Relaxed point defects in As16S17 (P1)

Each is one defect in a periodic cell, named by the atoms that it adds and removes. Nearby atoms may have rearranged, and its site needn't be the most stable one. Unless it was free, the lattice is the bulk crystal's, which may come from another functional.

One interstitial Na atom (As32NaS34, charge -1), relaxed in r2SCAN+rVV10:
67
Lattice="-6.4998 6.8631 -0.2156 -7.1003 -7.0244 -0.5449 -4.185 2.5795 17.9534" pbc="T T T"
As -10.831 -0.411 0.045
As -3.968 -0.2 0.402
S -7.262 -1.872 0.523
S -7.605 -5.623 0.773
S -7.065 4.999 0.778
S -7.263 1.395 0.927
S -11.039 -2.213 1.381
S -4.177 -2.021 1.71
S -10.991 1.044 1.757
S -4.189 1.244 2.097
As -6.242 -1.775 2.51
As -13.073 0.68 2.467
As -6.001 5.109 2.734
As -6.254 0.811 2.83
As -9.051 -3.53 3.829
As -8.774 3.425 4.031
As -9.165 -1.013 4.301
As -8.835 5.953 4.452
S -10.859 2.874 4.62
S -11.273 -0.808 5.027
S -4.025 2.883 4.956
S -4.439 -0.636 5.396
S -7.834 -4.231 5.574
S -7.58 2.708 5.788
S -7.995 -0.896 6.211
As -11.529 4.317 6.209
S -7.629 6.07 6.339
As -4.731 4.269 6.572
As -8.214 -2.857 7.322
As -7.881 4.146 7.501
S -10.411 -2.998 7.737
S -10.086 4.139 7.929
As -11.827 1.35 8.076
S -12.748 -0.567 8.79
As -9.474 1.134 9.142
As -5.177 1.454 9.116
S -6.051 -0.592 9.448
S -12.83 2.594 9.648
S -9.713 -0.836 10.171
As -2.75 1.262 10.153
As -11.855 -0.778 10.847
S -6.235 2.468 10.794
S -9.557 6.025 10.829
S -9.835 2.331 11.012
S -9.889 -4.471 11.332
As -11.75 5.772 11.271
As -11.934 1.765 11.517
As -5.746 1.129 12.582
As -14.705 -0.329 12.668
As -8.169 -1.692 12.881
As -7.477 4.162 13.482
S -10.309 -1.891 13.619
As -8.022 0.687 13.637
S -9.684 4.17 14.01
S -13.268 0.341 14.232
S -13.383 4.159 14.236
Na -4.002 2.549 14.512
As -9.678 6.357 14.624
S -6.388 3.989 15.449
As -10.464 -0.612 15.484
S -6.911 0.514 15.617
As -13.458 -1.042 15.989
As -13.537 5.268 16.176
S -8.786 6.319 16.64
S -9.233 -1.789 16.921
As -17.418 2.292 17.109
As -10.597 2.5 17.417

One interstitial Na atom (As32NaS34, atomic moments summing to 0.5 μB), loosely relaxed in r2SCAN+rVV10:
67
Lattice="-6.4998 6.8631 -0.2156 -7.1003 -7.0244 -0.5449 -4.185 2.5795 17.9534" pbc="T T T"
As -10.79 -0.177 0.018
S -7.288 -1.744 0.327
As -4.012 -0.043 0.384
S -6.987 5.164 0.588
S -7.598 -5.482 0.833
S -7.323 1.485 0.988
S -10.971 -2.066 1.228
S -4.19 -1.933 1.586
S -11.013 1.178 1.785
S -4.25 1.29 2.168
As -6.294 -1.798 2.332
As -13.088 0.689 2.486
As -5.968 5.146 2.579
As -6.315 0.764 2.846
As -9.126 -3.742 3.872
As -9.183 -1.202 4.006
As -8.789 3.793 3.971
S -10.958 3.118 4.421
As -8.877 6.201 4.735
S -11.27 -0.775 4.798
S -4.129 2.865 5.011
S -4.551 -0.521 5.579
S -7.464 2.888 5.587
S -7.934 -4.251 5.697
S -7.949 -0.902 5.873
As -11.811 -2.625 6.013
Na -9.771 1.285 6.243
As -5.107 -2.514 6.387
S -7.607 6.096 6.611
As -8.185 -2.676 7.306
As -7.771 4.05 7.51
S -10.35 -2.614 7.81
S -10.029 3.786 7.77
As -12.101 1.029 8.485
As -5.206 1.408 8.646
S -5.99 -0.579 9.334
As -9.653 0.886 9.407
S -12.957 -0.753 9.514
As -2.802 1.232 9.647
S -12.921 2.549 9.9
S -6.21 2.588 10.265
S -9.439 6.108 10.484
S -9.859 -0.898 10.737
S -10.271 -4.592 10.951
S -9.816 2.395 11.033
As -11.559 6.116 11.159
As -11.937 -0.601 11.512
As -11.871 1.98 11.801
As -5.219 1.77 12.096
As -7.681 -2.324 13.115
As -15.011 0.01 13.181
As -7.344 4.609 13.248
S -9.817 -2.878 13.691
As -8.257 0.093 13.651
S -9.516 4.114 13.758
S -12.966 4.046 14.723
As -10.191 -1.008 14.904
S -13.685 0.471 14.879
As -9.881 5.992 14.957
S -6.197 4.106 15.112
S -6.905 0.546 15.333
As -13.756 -1.391 16.159
As -13.422 5.529 16.362
S -9.163 -1.418 16.841
S -8.9 5.589 16.926
As -17.406 2.558 17.049
As -10.616 2.707 17.391

One interstitial Mg atom (As32MgS34, charge +2), loosely relaxed in r2SCAN+rVV10:
67
Lattice="-6.4998 6.8631 -0.2156 -7.1003 -7.0244 -0.5449 -4.185 2.5795 17.9534" pbc="T T T"
As -10.769 -0.094 0
S -6.853 5.1 0.189
As -4.232 -0.358 0.46
S -7.67 -5.601 0.662
S -7.516 -1.856 0.727
S -7.329 1.458 1.004
S -10.972 -2.05 1.095
S -4.359 -2.165 1.728
S -11.177 1.15 1.792
S -4.197 1.156 2.082
As -6.011 4.988 2.277
As -13.248 0.504 2.353
As -6.374 -1.762 2.661
As -6.271 0.834 2.895
As -9.166 -3.52 3.826
As -8.868 3.384 4.015
As -9.247 -1.002 4.337
As -8.932 5.901 4.525
S -10.955 2.818 4.602
S -4.15 2.903 4.914
S -11.372 -0.792 5.015
S -4.546 -0.706 5.452
S -7.968 -4.296 5.551
S -7.663 2.64 5.745
As -11.647 4.212 6.21
S -8.08 -0.944 6.252
S -7.749 5.989 6.424
As -4.856 4.288 6.532
As -8.323 -2.927 7.301
As -8.001 4.016 7.493
S -10.536 -3.01 7.717
S -10.211 3.95 7.931
As -12.064 1.169 8.338
As -5.208 1.185 8.739
S -12.957 -0.681 9.261
As -9.661 0.96 9.306
As -2.771 1.049 9.642
S -6.063 -0.646 9.73
S -12.954 2.571 9.854
S -6.094 2.608 10.244
S -9.885 -0.884 10.596
S -9.447 6.057 10.731
S -10.072 -4.568 10.825
S -9.874 2.344 11.057
As -12.011 -0.631 11.267
As -11.529 6.262 11.489
As -11.957 1.923 11.736
As -5.026 1.996 12.096
As -7.581 -2.34 13.123
As -7.147 4.818 13.134
As -8.064 0.152 13.181
S -9.782 -2.716 13.586
As -8.11 7.069 13.795
S -9.239 3.815 13.9
As -10.181 -0.63 14.355
S -13.902 0.652 14.949
S -13.117 4.25 14.939
S -6.803 0.726 14.99
S -5.917 4.368 15.02
As -9.805 5.685 15.106
Mg -7.839 2.923 15.797
As -13.564 -1.162 16.174
As -13.701 5.92 16.322
S -9.456 -0.725 16.482
As -17.315 2.602 16.858
S -8.638 5.211 16.987
As -10.86 2.444 17.544

One interstitial Mg atom (As32MgS34), loosely relaxed in r2SCAN+rVV10:
67
Lattice="-6.4998 6.8631 -0.2156 -7.1003 -7.0244 -0.5449 -4.185 2.5795 17.9534" pbc="T T T"
As -10.843 -0.101 -0.128
S -7.288 -1.443 0.154
As -3.962 0.163 0.376
S -7.603 -5.291 0.729
S -7.041 5.32 0.793
S -10.972 -1.854 1.297
S -4.168 -1.881 1.268
S -7.194 1.634 1.34
S -10.944 1.451 1.466
As -6.253 -1.853 2.086
As -12.958 1.062 2.377
S -4.093 1.206 2.354
As -5.91 5.491 2.717
As -6.147 0.593 3.019
As -8.771 4.093 3.792
As -9.305 -3.384 3.883
As -8.993 -0.854 4.164
S -10.883 3.474 4.298
S -10.979 -0.029 4.59
As -8.754 6.406 4.858
S -4.304 3.369 5.13
S -7.533 2.842 5.293
S -7.998 -4.084 5.581
Mg -9.769 1.67 5.887
S -4.272 -0.39 6.018
S -8.191 -0.767 6.302
As -11.739 -2.282 6.364
As -5.088 -2.459 6.513
S -7.294 6.094 6.506
As -7.13 3.96 7.284
As -8.34 -2.836 7.418
S -10.224 3.314 7.638
S -10.45 -3.23 8.009
As -12.138 0.856 8.473
As -5.353 1.124 8.723
S -6.127 -0.869 9.423
As -9.725 0.789 9.444
S -12.975 -0.997 9.465
As -2.892 0.881 9.568
S -13.07 2.277 9.93
S -6.249 2.287 10.413
S -9.511 5.742 10.396
S -9.854 -1.046 10.73
S -10.005 2.215 11.138
As -11.582 5.773 11.19
As -11.962 -0.91 11.459
S -3.135 2.055 11.462
As -12.055 1.684 11.836
As -5.15 1.425 12.167
As -7.629 -2.484 13.106
As -7.338 4.35 13.431
As -8.194 -0.025 13.492
S -9.788 -3.024 13.607
As -7.897 6.825 13.577
S -9.525 3.939 13.972
As -10.217 -1.064 14.657
S -13.702 0.474 14.682
S -12.982 4.001 14.784
As -9.894 5.969 14.904
S -6.96 0.508 15.255
S -6.221 4.094 15.359
As -13.808 -1.199 16.185
As -13.565 5.538 16.332
S -9.329 -1.411 16.665
S -8.961 5.875 16.946
As -17.499 2.605 17.033
As -10.587 3.112 17.506

One interstitial Mg atom (As32MgS34, charge -2), loosely relaxed in r2SCAN+rVV10:
67
Lattice="-6.4998 6.8631 -0.2156 -7.1003 -7.0244 -0.5449 -4.185 2.5795 17.9534" pbc="T T T"
As -10.847 -0.322 -0.001
S -7.285 -1.691 0.37
As -3.993 -0.071 0.419
S -7.561 -5.399 0.707
S -7.13 5.222 0.733
S -7.283 1.533 1.046
S -11.133 -2.085 1.374
S -4.222 -1.955 1.634
S -10.956 1.181 1.665
S -4.224 1.268 2.193
As -6.31 -1.761 2.385
As -13.047 0.897 2.405
As -6.079 5.329 2.714
As -6.296 0.788 2.908
As -9.27 -3.438 3.809
As -8.712 3.439 4.161
As -9.301 -0.941 4.401
S -10.857 2.835 4.504
As -8.898 5.968 4.613
S -4.254 2.999 4.932
S -11.41 -0.731 5.119
S -4.562 -0.703 5.384
S -8.003 -4.262 5.453
S -7.699 2.777 5.984
As -11.657 4.189 6.095
S -8.124 -0.977 6.306
As -4.91 4.322 6.635
S -7.822 6.16 6.563
As -8.343 -3.01 7.302
S -10.535 -3.144 7.723
S -10.409 4.105 7.943
As -8.171 4.313 7.859
As -11.86 1.258 8.132
S -12.684 -0.695 8.811
As -5.276 0.993 8.964
As -9.501 1.065 9.166
As -2.72 0.905 9.558
S -12.904 2.418 9.754
S -5.964 -0.806 10.039
S -8.902 5.751 10.109
S -9.666 -0.905 10.231
S -6.071 2.492 10.462
S -10.02 -4.881 10.914
As -11.813 -0.917 10.877
S -9.843 2.258 11.027
As -11.914 1.628 11.59
As -11.394 6.098 11.895
As -4.974 1.774 12.282
As -7.06 -1.728 12.897
As -7.778 6.742 13.346
S -10.037 -2.54 13.421
As -7.637 4.123 13.456
As -8.106 0.346 13.715
S -9.576 3.527 14.042
S -13.386 0.321 14.379
S -12.882 4.134 14.59
As -9.823 6.962 14.598
As -10.089 -0.841 14.825
Mg -4.265 2.743 14.953
S -6.466 3.972 15.543
S -6.855 0.643 15.562
As -13.841 -1.042 16.065
As -13.339 5.466 16.311
S -8.979 6.221 16.627
S -9.071 -1.561 16.737
As -17.428 2.473 17.067
As -10.606 2.764 17.417

One interstitial Mg atom (As32MgS34, charge -1, atomic moments summing to 0.6 μB), loosely relaxed in r2SCAN+rVV10:
67
Lattice="-6.4998 6.8631 -0.2156 -7.1003 -7.0244 -0.5449 -4.185 2.5795 17.9534" pbc="T T T"
As -10.915 -0.349 -0.042
As -3.998 -0.272 0.429
S -7.344 -1.821 0.504
S -7.215 5.199 0.748
S -7.622 -5.424 0.765
S -7.234 1.443 0.894
S -11.177 -2.15 1.275
S -11.005 1.113 1.658
S -4.282 -2.048 1.785
S -4.189 1.213 2.085
As -13.078 0.812 2.435
As -6.362 -1.735 2.517
As -6.103 5.25 2.689
As -6.275 0.846 2.818
As -9.154 -3.531 3.799
As -8.891 3.382 4.066
As -9.234 -1.038 4.396
As -8.938 5.902 4.522
S -10.973 2.838 4.665
S -4.147 2.894 4.858
S -11.356 -0.844 5.08
S -7.951 -4.324 5.514
S -4.544 -0.69 5.463
S -7.699 2.632 5.803
S -8.104 -1.033 6.326
As -11.638 4.259 6.282
S -7.725 5.995 6.405
As -4.859 4.198 6.544
As -8.357 -3.051 7.335
As -7.999 4.053 7.542
S -10.566 -3.231 7.686
S -10.198 4.077 7.999
As -11.893 1.206 8.157
S -12.743 -0.746 8.817
As -9.469 0.938 9.054
As -5.252 0.889 9.087
As -2.717 1.031 9.81
S -12.785 2.363 9.86
S -9.632 -1.045 10.079
S -5.884 -0.886 10.158
S -6.089 2.535 10.44
S -9.114 6.019 10.744
As -11.741 -1.021 10.832
S -9.685 2.104 10.941
S -10.018 -4.555 11.002
As -11.724 1.498 11.627
As -11.082 6.178 12.207
As -4.982 1.945 12.273
As -14.627 0.101 12.827
As -6.918 -1.808 13
As -7.681 4.511 13.154
S -10.159 -2.255 13.472
S -9.751 4.051 13.467
As -7.806 0.347 13.731
As -9.711 7.424 14.354
S -13.367 0.311 14.704
S -12.96 4.038 14.732
As -9.93 -0.531 14.828
Mg -4.531 3.091 14.901
S -6.895 3.946 15.348
S -6.636 0.579 15.641
S -9.369 6.289 16.305
As -13.349 5.44 16.439
As -7.17 5.857 16.619
S -9.088 -1.397 16.765
As -17.543 2.476 17.082
As -10.6 2.506 17.402

One interstitial Mg atom (As32MgS34, charge +1, atomic moments summing to 0.5 μB), relaxed in r2SCAN+rVV10:
67
Lattice="-6.4998 6.8631 -0.2156 -7.1003 -7.0244 -0.5449 -4.185 2.5795 17.9534" pbc="T T T"
As -6.753 -0.162 -0.342
As -10.766 -0.195 0.055
S -6.867 5.047 0.301
As -4.272 -0.371 0.442
S -7.651 -5.596 0.592
S -7.561 -1.891 0.819
S -7.367 1.425 1.102
S -11.008 -2.094 1.237
S -4.397 -2.178 1.732
S -11.178 1.153 1.78
S -4.215 1.103 2.112
As -13.274 0.592 2.33
As -6.048 5.047 2.394
As -6.385 -1.793 2.717
As -6.267 0.792 2.962
As -9.173 -3.534 3.852
As -8.886 3.351 4.056
As -9.266 -1.015 4.35
As -8.938 5.878 4.492
S -10.97 2.78 4.639
S -4.157 2.897 4.945
S -11.389 -0.788 5.022
S -4.541 -0.725 5.442
S -7.972 -4.282 5.589
S -7.667 2.631 5.79
As -11.643 4.208 6.226
S -8.09 -0.932 6.264
S -7.747 5.983 6.385
As -4.852 4.296 6.555
As -8.322 -2.904 7.337
As -7.998 4.039 7.513
S -10.534 -2.986 7.736
S -10.208 3.991 7.944
As -11.985 1.182 8.335
As -5.186 1.216 8.711
S -12.801 -0.719 9.207
As -9.571 1.076 9.305
As -2.732 1.093 9.565
S -6.009 -0.636 9.678
S -12.932 2.518 9.869
S -6.059 2.6 10.257
S -9.65 -0.843 10.439
S -9.361 6.074 10.6
S -10.015 -4.553 10.774
S -9.874 2.372 11.124
As -11.829 -0.727 11.218
As -11.426 6.236 11.418
As -11.947 1.83 11.754
As -4.946 1.969 12.08
As -7.07 5.111 12.939
As -7.988 0.163 13.124
As -7.564 -2.338 13.171
S -9.789 -2.637 13.531
As -8.349 6.992 13.832
As -10.161 -0.53 14.241
S -9.671 3.539 14.185
S -5.938 4.473 14.842
S -14.057 0.716 14.886
S -6.777 0.745 14.964
S -13.22 4.269 15.033
As -9.921 5.481 15.231
Mg -7.843 3.003 15.64
As -13.513 -1.091 16.037
S -9.526 -0.606 16.394
As -7.277 -0.863 16.536
As -17.297 2.497 16.876
S -8.508 5.157 17.021

One interstitial Al atom (AlAs32S34, charge +3), relaxed in r2SCAN+rVV10:
67
Lattice="-6.4998 6.8631 -0.2156 -7.1003 -7.0244 -0.5449 -4.185 2.5795 17.9534" pbc="T T T"
As -10.575 0.042 0.2
S -7.587 -5.707 0.46
S -6.411 4.913 0.474
As -3.838 -0.245 0.611
S -7.232 -1.876 0.652
S -7.096 1.404 0.934
S -10.701 -1.841 1.544
S -11.208 1.407 1.836
S -4.185 -2.082 1.919
As -13.311 0.72 2.278
S -4.104 1.207 2.304
As -5.851 5.188 2.599
As -6.283 -1.749 2.657
As -6.223 0.847 2.909
As -9.489 -0.893 3.608
As -8.909 -3.349 3.909
As -8.766 3.282 4.028
As -9.152 5.794 4.142
S -11.443 -0.662 4.656
S -3.84 2.936 5.057
S -10.517 2.41 5.216
S -4.641 -1.045 5.395
S -7.282 2.999 5.738
As -11.802 -2.518 5.826
S -7.745 6.465 5.835
S -7.805 -3.499 5.866
S -8.279 -0.186 6.077
As -11.371 4.078 6.58
Al -8.871 1.84 7.126
As -7.416 4.812 7.236
As -8.456 -2.004 7.427
S -10.699 -2.301 7.718
S -9.538 4.058 7.965
As -5.093 1.325 8.065
S -5.85 -0.728 8.501
S -7.009 2.206 8.909
As -13.086 0.659 9.009
As -10.509 1.081 9.091
As -3.566 1.603 10.123
S -13.006 -1.242 10.156
S -9.702 -0.598 10.319
As -5.899 -0.916 10.736
S -13.629 2.021 10.68
S -10.416 2.653 10.665
S -10.235 6.409 10.784
As -6.939 1.439 11.188
S -5.042 2.546 11.515
As -11.455 -0.819 11.744
As -11.896 1.724 12.106
As -7.845 4.414 13.01
S -8.76 -2.499 13.197
As -13.029 4.579 13.421
As -8.363 6.757 13.802
As -7.01 0.188 13.935
S -9.684 3.751 14.169
As -9.355 -0.606 14.312
S -6.09 3.916 14.342
S -13.624 0.237 14.366
As -13.092 -1.657 15.502
S -12.797 4.008 15.573
As -9.655 5.522 15.61
S -6.305 0.622 15.957
S -9.236 -1.053 16.498
As -17.022 2.397 16.907
As -13.557 5.68 16.889
S -7.982 5.165 17.075
As -10.41 2.409 17.533

One interstitial Al atom (AlAs32S34, charge +1), relaxed in r2SCAN+rVV10:
67
Lattice="-6.4998 6.8631 -0.2156 -7.1003 -7.0244 -0.5449 -4.185 2.5795 17.9534" pbc="T T T"
S -7.109 -1.78 0.122
As -10.788 -0.298 0.076
As -3.826 -0.042 0.422
S -7.008 5.109 0.694
S -7.541 -5.509 0.814
S -7.254 1.448 0.898
S -11.004 -2.136 1.356
S -4.081 -1.966 1.547
S -10.978 1.114 1.805
As -6.22 -1.863 2.185
S -4.217 1.265 2.182
As -13.061 0.698 2.511
As -5.984 5.144 2.691
As -6.304 0.69 2.776
As -9.137 -3.508 3.885
As -8.839 3.477 3.965
As -9.193 -0.98 4.326
S -10.931 2.898 4.524
As -8.919 5.986 4.512
S -11.305 -0.715 5.038
S -4.125 2.949 4.999
S -4.537 -0.648 5.426
S -7.949 -4.246 5.637
S -7.636 2.708 5.691
S -8.019 -0.883 6.234
As -11.62 4.258 6.165
S -7.753 6.04 6.428
As -4.816 4.384 6.573
As -8.293 -2.828 7.349
As -7.983 4.048 7.466
S -10.509 -2.857 7.774
S -10.192 3.943 7.878
As -12.042 1.177 8.415
As -5.247 1.334 8.648
As -9.606 0.971 9.319
S -12.924 -0.639 9.423
S -6.084 -0.577 9.477
As -2.839 1.171 9.607
S -12.87 2.628 9.902
S -6.174 2.633 10.227
S -9.803 -0.862 10.623
S -9.495 6.118 10.569
S -10.211 -4.576 10.881
S -9.765 2.411 11.031
As -11.883 -0.622 11.391
As -5.109 -0.656 11.487
As -11.817 1.968 11.791
As -5.169 1.894 12.079
As -7.57 -2.367 13.096
As -14.888 0.159 13.132
As -7.267 4.743 13.163
S -9.572 4.404 13.646
S -9.58 -3.146 13.759
As -8.478 0.054 13.782
Al -10.672 2.399 14.51
S -12.753 4.046 14.712
S -13.547 0.494 14.856
As -9.829 6.298 14.921
As -10.135 -1.349 15.042
S -6.258 4.115 15.035
S -7.035 0.555 15.396
As -13.73 -1.367 16.109
As -13.297 5.546 16.396
S -8.985 -1.676 16.928
S -8.887 5.751 16.859
As -17.393 2.449 17.09
As -10.397 2.711 17.343

One interstitial Al atom (AlAs32S34, charge -1), loosely relaxed in r2SCAN+rVV10:
67
Lattice="-6.4998 6.8631 -0.2156 -7.1003 -7.0244 -0.5449 -4.185 2.5795 17.9534" pbc="T T T"
As -10.777 -0.025 0.038
S -7.376 -1.73 0.402
As -3.995 -0.173 0.378
S -6.909 5.246 0.464
S -7.617 -5.427 0.854
S -7.308 1.543 0.97
S -10.953 -1.943 1.214
S -4.271 -2.019 1.648
S -11.072 1.265 1.836
S -4.199 1.209 2.14
As -6.356 -1.751 2.4
As -13.132 0.701 2.507
As -5.958 5.18 2.49
As -6.297 0.824 2.823
As -9.106 -3.51 3.883
As -8.888 3.547 3.966
As -9.197 -0.983 4.326
S -10.964 2.936 4.554
As -8.941 6.045 4.562
S -11.324 -0.726 4.99
S -4.109 2.967 4.951
S -4.551 -0.643 5.503
S -7.631 2.732 5.629
S -7.972 -4.205 5.677
S -8.039 -0.841 6.242
As -11.626 4.251 6.245
As -4.824 4.378 6.548
S -7.775 6.027 6.475
As -8.327 -2.765 7.406
As -7.993 3.996 7.463
S -10.547 -2.792 7.764
S -10.181 3.841 7.904
As -11.996 0.902 8.587
As -5.111 1.311 8.555
S -5.929 -0.626 9.307
As -9.469 0.876 9.377
S -12.712 -0.91 9.639
As -2.734 1.182 9.585
S -12.904 2.398 9.99
S -6.14 2.529 10.135
S -9.364 -1.033 10.388
S -9.389 6.096 10.489
S -10.198 -4.599 10.855
As -11.522 6.107 11.14
S -9.767 2.273 11.151
As -11.76 -0.744 11.737
As -11.821 1.783 11.907
As -5.157 1.797 11.997
As -14.205 4.218 12.915
As -6.877 5.327 13.041
As -8.034 -0.086 13.232
As -15.239 0.172 13.429
S -9.775 -3.005 13.741
S -9.499 3.885 13.962
As -10.155 -0.647 14.495
Al -11.043 2.376 14.641
S -6.633 0.45 14.91
S -13.083 3.83 14.936
S -6.023 4.384 14.935
S -13.916 0.629 15.181
As -9.882 5.697 15.191
As -13.609 -1.368 16.158
As -13.426 5.747 16.241
S -9.17 -0.952 16.555
As -17.373 2.71 17.017
S -8.711 5.31 17.073
As -10.605 2.647 17.42

One interstitial Al atom (AlAs32S34, atomic moments summing to 0.5 μB), loosely relaxed in r2SCAN+rVV10:
67
Lattice="-6.4998 6.8631 -0.2156 -7.1003 -7.0244 -0.5449 -4.185 2.5795 17.9534" pbc="T T T"
As -10.786 -0.208 0.121
S -7.409 -1.807 0.384
As -4.006 -0.283 0.408
S -6.923 5.096 0.609
S -7.616 -5.528 0.804
S -7.288 1.46 0.89
S -10.988 -2.068 1.367
S -4.318 -2.133 1.65
S -11.078 1.192 1.831
S -4.216 1.117 2.148
As -6.403 -1.819 2.393
As -13.152 0.682 2.503
As -5.985 5.135 2.648
As -6.326 0.761 2.798
As -9.135 -3.521 3.919
As -8.904 3.438 4
As -9.223 -0.995 4.356
As -8.973 5.949 4.524
S -10.981 2.858 4.609
S -11.347 -0.742 5.026
S -4.131 2.923 4.976
S -4.581 -0.688 5.461
S -7.972 -4.223 5.696
S -7.653 2.695 5.701
S -8.057 -0.86 6.27
As -11.639 4.231 6.255
S -7.775 6.017 6.416
As -4.828 4.349 6.564
As -8.329 -2.791 7.417
As -7.983 4.031 7.487
S -10.55 -2.833 7.781
S -10.176 3.929 7.932
As -5.068 1.374 8.55
As -11.879 1.192 8.602
S -5.934 -0.532 9.333
S -12.742 -0.677 9.465
As -9.402 0.954 9.454
As -2.681 1.183 9.548
S -12.771 2.581 10.123
S -6.04 2.639 10.145
S -9.434 -1.01 10.379
S -9.359 6.112 10.47
S -10.069 -4.57 10.822
As -11.487 6.188 11.142
S -9.68 2.229 11.332
As -11.854 -0.781 11.546
As -11.762 1.762 11.989
As -5.037 1.885 11.981
As -14.209 4.101 12.947
As -7.041 5.4 12.918
As -7.881 -0.226 13.031
As -15.215 0.243 13.507
S -9.882 -2.831 13.67
S -9.788 4.18 13.914
As -10.01 -0.636 14.356
S -6.484 0.364 14.704
Al -11.306 2.743 14.667
S -6.066 4.348 14.7
S -13.354 3.827 15.092
S -13.782 0.569 15.198
As -9.878 5.877 15.385
As -13.501 -1.507 16.022
As -13.402 5.914 16.217
S -9.151 -0.717 16.449
As -17.378 2.502 17.067
S -8.577 5.23 17.096
As -10.607 2.548 17.396

One interstitial Al atom (AlAs32S34, charge +2, atomic moments summing to 0.5 μB), loosely relaxed in r2SCAN+rVV10:
67
Lattice="-6.4998 6.8631 -0.2156 -7.1003 -7.0244 -0.5449 -4.185 2.5795 17.9534" pbc="T T T"
S -7.041 -1.783 -0.113
As -10.801 -0.419 0.114
As -3.77 -0.015 0.394
S -7.534 -5.55 0.786
S -7.257 1.405 0.812
S -7.064 5.071 0.769
S -11.074 -2.218 1.419
S -4.045 -1.992 1.414
S -10.959 1.045 1.803
As -6.211 -1.958 1.982
S -4.247 1.237 2.158
As -13.057 0.705 2.511
As -6.335 0.576 2.68
As -6.039 5.15 2.77
As -9.149 -3.542 3.92
As -8.897 3.488 3.947
As -9.206 -1.014 4.349
S -10.995 2.918 4.496
As -8.962 5.993 4.524
S -11.326 -0.733 5.041
S -4.146 2.921 5.003
S -4.58 -0.645 5.437
S -7.978 -4.273 5.685
S -7.686 2.692 5.655
S -8.048 -0.905 6.266
As -5.164 -2.609 6.383
S -7.785 6.024 6.432
As -4.845 4.365 6.565
As -8.328 -2.847 7.388
As -8.005 4.02 7.444
S -10.55 -2.863 7.783
S -10.215 3.927 7.871
As -11.999 1.277 8.603
As -5.198 1.381 8.585
As -9.51 0.992 9.309
S -6.08 -0.524 9.392
S -12.868 -0.579 9.562
As -2.814 1.178 9.591
S -12.718 2.663 10.217
S -6.143 2.679 10.16
S -9.648 -0.904 10.543
S -9.516 6.119 10.531
S -10.206 -4.585 10.882
S -9.518 2.346 11.106
As -11.68 -0.712 11.425
As -5.147 -0.627 11.415
As -11.51 1.886 11.95
As -5.19 1.909 12.024
As -7.659 -2.322 13.081
As -14.748 0.185 13.055
As -7.303 4.707 13.187
S -9.665 4.621 13.569
S -9.696 -3.072 13.692
As -8.446 0.001 13.852
Al -10.886 2.885 14.533
S -13.436 0.448 14.817
S -12.947 3.937 14.784
As -9.766 6.57 14.836
As -10.172 -1.364 15.125
S -6.406 4.07 15.097
S -6.98 0.482 15.439
As -13.786 -1.339 16.134
As -13.325 5.505 16.502
S -8.938 5.952 16.799
S -8.993 -1.807 16.971
As -17.403 2.351 17.115
As -10.344 2.751 17.239

One interstitial C atom (As32CS34, charge +2), loosely relaxed in r2SCAN+rVV10:
67
Lattice="-6.4998 6.8631 -0.2156 -7.1003 -7.0244 -0.5449 -4.185 2.5795 17.9534" pbc="T T T"
As -13.044 0.159 -0.662
As -10.492 -0.274 0.184
As -4.254 -0.402 0.305
S -6.985 5.302 0.456
S -7.679 -1.678 0.68
S -7.326 1.581 0.793
S -7.472 -5.296 0.994
S -11.018 -2.198 1.216
S -4.593 -2.109 1.714
S -10.856 1.092 1.885
S -4.228 1.167 1.91
As -6.023 5.135 2.481
As -6.552 -1.537 2.632
As -12.97 0.644 2.58
As -6.312 1.037 2.724
As -9.175 -3.476 3.855
As -8.978 3.525 3.944
As -9.262 -0.963 4.361
As -8.999 6.036 4.463
S -11.051 2.939 4.555
S -4.182 2.956 4.863
S -11.403 -0.728 5.008
S -4.604 -0.579 5.41
S -8.024 -4.231 5.618
S -7.728 2.736 5.626
S -8.139 -0.874 6.291
S -7.791 6.067 6.35
As -5.198 -2.519 6.394
As -4.916 4.328 6.477
As -8.412 -2.853 7.352
As -8.026 4.081 7.408
S -10.638 -2.916 7.692
S -10.228 4.042 7.867
As -12.036 1.336 8.214
As -5.234 1.323 8.637
S -12.969 -0.563 9.002
As -9.613 1.077 9.128
S -6.053 -0.583 9.499
As -2.83 1.263 9.6
S -12.936 2.659 9.808
S -6.203 2.629 10.194
S -9.817 -0.865 10.298
S -9.419 6.199 10.538
S -10.22 -4.497 10.895
As -11.921 -0.587 10.947
S -9.805 2.368 10.956
As -11.518 6.192 11.271
As -11.875 1.975 11.633
As -5.179 1.917 12.047
As -12.815 -2.155 12.973
S -7.775 4.145 12.975
As -8.174 -2.321 13.235
As -7.857 0.177 13.239
As -13.978 0.026 13.569
As -9.984 -0.797 14.045
As -8.941 5.661 14.231
S -10.526 -4.509 14.454
S -13.699 3.953 14.927
S -6.759 0.442 15.146
C -11.424 -3.875 15.654
S -13.308 0.226 15.668
S -5.941 3.67 15.96
S -9.704 -0.862 16.236
As -13.97 5.699 16.315
S -8.832 5.072 16.414
As -10.853 2.496 17.392
As -6.821 5.416 17.353
